Relaxed point defects in HgZn2Te3 (Cc)

Each is one defect in a periodic cell, named by the atoms that it adds and removes. Nearby atoms may have rearranged, and its site needn't be the most stable one. Unless it was free, the lattice is the bulk crystal's, which may come from another functional.

Sb in place of one Te atom (Hg8SbTe23Zn16, charge +1), relaxed in r2SCAN+rVV10:
48
Lattice="-6.3148 6.6098 7.174 -6.3148 -6.6098 7.174 8.904 6.6098 7.1857" pbc="T T T"
Te -0.066 1.52 3.225
Hg -1.216 -1.04 3.615
Sb -0.965 3.169 5.91
Te -4.955 -3.157 6.308
Te -5.109 1.076 6.272
Te -1.215 -1.326 6.426
Te -5.026 5.314 6.382
Te 2.648 5.315 6.392
Hg -2.352 1.169 7.072
Zn 1.355 3.139 7.118
Zn -6.309 -1.065 7.18
Zn -6.333 3.186 7.22
Zn -2.577 5.622 7.157
Zn 5.102 5.484 7.259
Te -6.363 -0.928 9.807
Te 1.36 3.142 9.804
Te -2.624 5.515 9.788
Te -2.449 -3.506 9.862
Te -2.467 1.243 9.925
Te -6.264 3.247 9.857
Te 5 5.545 9.887
Te 1.329 7.853 9.971
Zn -7.878 -2.862 10.542
Hg -3.656 -1.146 10.75
Hg 0.078 5.471 10.682
Zn 0.001 1.116 10.796
Zn -7.594 1.181 10.794
Zn -3.781 3.349 10.751
Zn 3.811 3.378 10.804
Zn 3.787 7.678 10.841
Zn -3.784 7.696 10.88
Te -7.584 1.034 13.414
Te -3.701 3.443 13.386
Te 0.135 10.067 13.446
Te -0.081 1.066 13.464
Te 0.142 5.321 13.519
Te -3.718 7.58 13.493
Hg 2.614 1.128 14.112
Hg -4.881 1.094 14.326
Zn -1.254 3.271 14.312
Hg -1.03 7.699 14.342
Zn -8.792 3.153 14.4
Zn -5.047 5.479 14.381
Te -1.341 3.2 16.955
Te -5.199 5.535 17.021
Te -1.167 7.882 17.168
Hg -2.54 5.575 17.883
Zn -6.304 3.346 17.977

Sb in place of one Te atom (Hg8SbTe23Zn16, charge -1), relaxed in r2SCAN+rVV10:
48
Lattice="-6.3148 6.6098 7.174 -6.3148 -6.6098 7.174 8.904 6.6098 7.1857" pbc="T T T"
Sb 0.098 1.319 2.848
Hg -1.118 -0.99 3.438
Te -4.972 -3.174 6.223
Te -5.153 1.074 6.238
Te -1.202 -1.285 6.341
Te -1.19 3.479 6.271
Te -5.021 5.398 6.357
Te 2.603 5.357 6.361
Hg -2.437 1.102 7.087
Zn -6.301 -1.117 7.187
Zn 1.292 3.234 7.177
Zn -6.277 3.258 7.201
Zn -2.551 5.523 7.211
Zn 5.086 5.537 7.204
Hg -6.273 -5.456 7.353
Te -6.432 -1.095 9.83
Te 1.376 3.124 9.83
Te -2.609 5.522 9.848
Te 5.007 5.507 9.834
Te -2.402 -3.473 9.856
Te -2.481 1.237 9.938
Te -6.259 3.153 9.85
Te 1.345 7.841 9.966
Hg -3.739 -1.157 10.685
Hg 0.078 5.446 10.709
Zn -7.591 -3.284 10.78
Zn -7.566 1.079 10.779
Zn -0.006 1.085 10.788
Zn -3.792 3.355 10.773
Zn 3.844 3.359 10.776
Zn -3.796 7.697 10.787
Zn 3.836 7.672 10.779
Te -7.669 1.075 13.423
Te -0.031 1.069 13.41
Te -3.685 3.463 13.429
Te -3.836 7.675 13.443
Te 0.14 10.08 13.44
Te 0.103 5.352 13.556
Hg -4.976 1.13 14.295
Hg -1.15 7.747 14.309
Zn -8.833 3.248 14.381
Zn -1.209 3.216 14.356
Zn -5.055 5.517 14.376
Te -1.16 3.147 17.007
Te -5.127 5.535 17.011
Te -1.151 7.844 17.144
Hg -2.436 5.471 17.89
Zn -6.264 3.366 17.965

Li in place of one Zn atom (Hg16LiTe48Zn31, charge -1), relaxed in r2SCAN+rVV10:
96
Lattice="5.0202 0 -14.3539 -15.2188 0 -0.0117 -7.6094 13.2197 -0.0058" pbc="T T T"
Hg -2.602 1.158 -14.351
Zn -10.163 5.539 -14.358
Zn -2.573 5.515 -14.351
Zn -10.187 9.879 -14.351
Hg -10.205 1.137 -14.279
Zn 1.19 3.23 -14.339
Zn -6.396 3.259 -14.335
Hg -14.005 7.729 -14.333
Hg -6.419 7.755 -14.34
Zn -2.575 9.846 -14.349
Te -10.322 5.546 -11.767
Te 1.302 3.133 -11.744
Te -6.322 3.178 -11.7
Te -2.68 5.522 -11.722
Te -10.095 9.809 -11.713
Te -2.504 9.766 -11.712
Te -14.102 12.113 -11.746
Te -6.466 12.143 -11.73
Te -2.552 1.224 -11.557
Te -10.126 1.243 -11.52
Te -13.943 7.813 -11.54
Te -6.334 7.827 -11.543
Zn -7.646 1.07 -10.805
Zn -0.041 1.114 -10.814
Zn -3.852 3.365 -10.768
Hg -0.02 5.388 -10.803
Hg -7.739 5.472 -10.79
Zn -11.41 7.71 -10.814
Zn -3.83 7.696 -10.778
Zn -15.262 9.948 -10.774
Zn -7.621 9.983 -10.771
Hg -11.483 12.08 -10.768
Hg -3.804 12.102 -10.791
Li -11.475 3.391 -10.738
Te -7.758 1.094 -8.152
Te -0.108 1.085 -8.157
Te -11.554 7.688 -8.16
Te -3.739 3.435 -8.122
Te -11.325 3.474 -8.088
Te -3.931 7.699 -8.14
Te -7.556 10.036 -8.119
Te -15.166 10.052 -8.127
Te -15.163 5.378 -7.993
Te -7.569 5.369 -7.981
Te -19.009 12.009 -7.984
Te -11.385 12.007 -7.965
Hg -12.676 1.209 -7.205
Hg -5.132 1.151 -7.182
Zn -1.261 3.248 -7.188
Zn -12.66 5.489 -7.155
Zn -5.07 5.514 -7.198
Hg -16.502 7.729 -7.204
Hg -8.92 7.717 -7.195
Zn -12.689 9.859 -7.19
Zn -5.084 9.872 -7.176
Zn -16.508 12.134 -7.205
Zn -8.867 12.135 -7.203
Zn -8.911 3.26 -7.143
Te -5.181 5.524 -4.56
Te -16.61 12.146 -4.561
Te -8.99 12.131 -4.56
Te -8.808 3.175 -4.508
Te -1.193 3.176 -4.538
Te -12.812 5.541 -4.528
Te -12.614 9.802 -4.54
Te -5.007 9.78 -4.528
Te -12.647 1.223 -4.385
Te -5.024 1.236 -4.38
Te -16.454 7.838 -4.395
Te -8.838 7.826 -4.383
Zn -10.151 1.103 -3.592
Zn -2.517 1.096 -3.596
Zn -13.948 3.357 -3.572
Zn -6.347 3.365 -3.581
Hg -10.176 5.465 -3.577
Hg -2.55 5.466 -3.564
Zn -13.951 7.735 -3.604
Zn -6.332 7.696 -3.599
Zn -17.756 9.976 -3.591
Zn -10.144 9.965 -3.583
Hg -13.974 12.101 -3.586
Hg -6.358 12.08 -3.567
Te -10.259 1.09 -0.958
Te -2.623 1.088 -0.965
Te -6.28 3.443 -0.953
Te -14.057 7.721 -0.982
Te -6.44 7.685 -0.964
Te -13.88 3.434 -0.932
Te -17.677 10.035 -0.949
Te -10.065 10.041 -0.944
Te -17.7 5.367 -0.78
Te -10.096 5.392 -0.779
Te -21.512 11.99 -0.787
Te -13.891 12.012 -0.789
Zn -19.006 12.115 -0.024
Zn -11.382 12.135 -0.008

One interstitial Cu atom (CuHg8Te24Zn16), relaxed in r2SCAN+rVV10 with the lattice free:
49
Lattice="6.333 6.6629 -7.1784 6.3361 -6.6901 -7.2005 -8.9166 20.0196 -7.1503" pbc="T T T"
Te 3.839 16.496 -18.877
Hg 6.301 12.184 -17.972
Hg 2.422 18.779 -18.024
Te 6.264 7.759 -15.286
Te 2.423 14.39 -15.3
Te -1.224 16.805 -15.272
Te -1.449 21.083 -15.283
Zn 5.059 9.931 -14.345
Zn 1.262 12.218 -14.341
Zn 1.226 16.5 -14.337
Zn -2.568 18.879 -14.332
Zn -2.581 23.27 -14.328
Te 8.948 3.169 -11.708
Te 4.944 5.59 -11.705
Te 5.124 9.852 -11.697
Te 1.121 12.252 -11.701
Te 1.324 16.561 -11.691
Te -2.701 18.933 -11.696
Te -2.517 14.636 -11.61
Te 1.272 7.919 -11.534
Zn 7.599 1.106 -10.769
Zn 3.806 3.392 -10.786
Hg 7.619 5.483 -10.805
Zn 3.778 7.779 -10.765
Hg 3.801 12.187 -10.819
Zn 0.009 14.471 -10.777
Zn -0.023 10.07 -10.741
Zn -3.828 16.756 -10.732
Zn -3.849 21.117 -10.744
Cu -2.15 13.442 -9.33
Te 3.873 3.498 -8.135
Te 3.642 7.749 -8.123
Te 0.042 10.154 -8.091
Te -3.748 16.822 -8.085
Te 3.864 -1.326 -8.018
Te 0.019 5.415 -7.972
Te -7.565 18.717 -7.954
Te -3.851 12.119 -7.875
Hg 6.362 -5.606 -7.403
Hg 2.76 1.097 -7.166
Zn 2.519 5.551 -7.187
Hg -1.242 7.81 -7.174
Zn 2.519 9.932 -7.152
Zn -1.279 12.224 -7.126
Hg -5.145 14.568 -7.14
Te 2.368 5.586 -4.541
Te 2.559 1.236 -4.355
Te -1.239 7.925 -4.36
Zn 1.264 3.389 -3.573
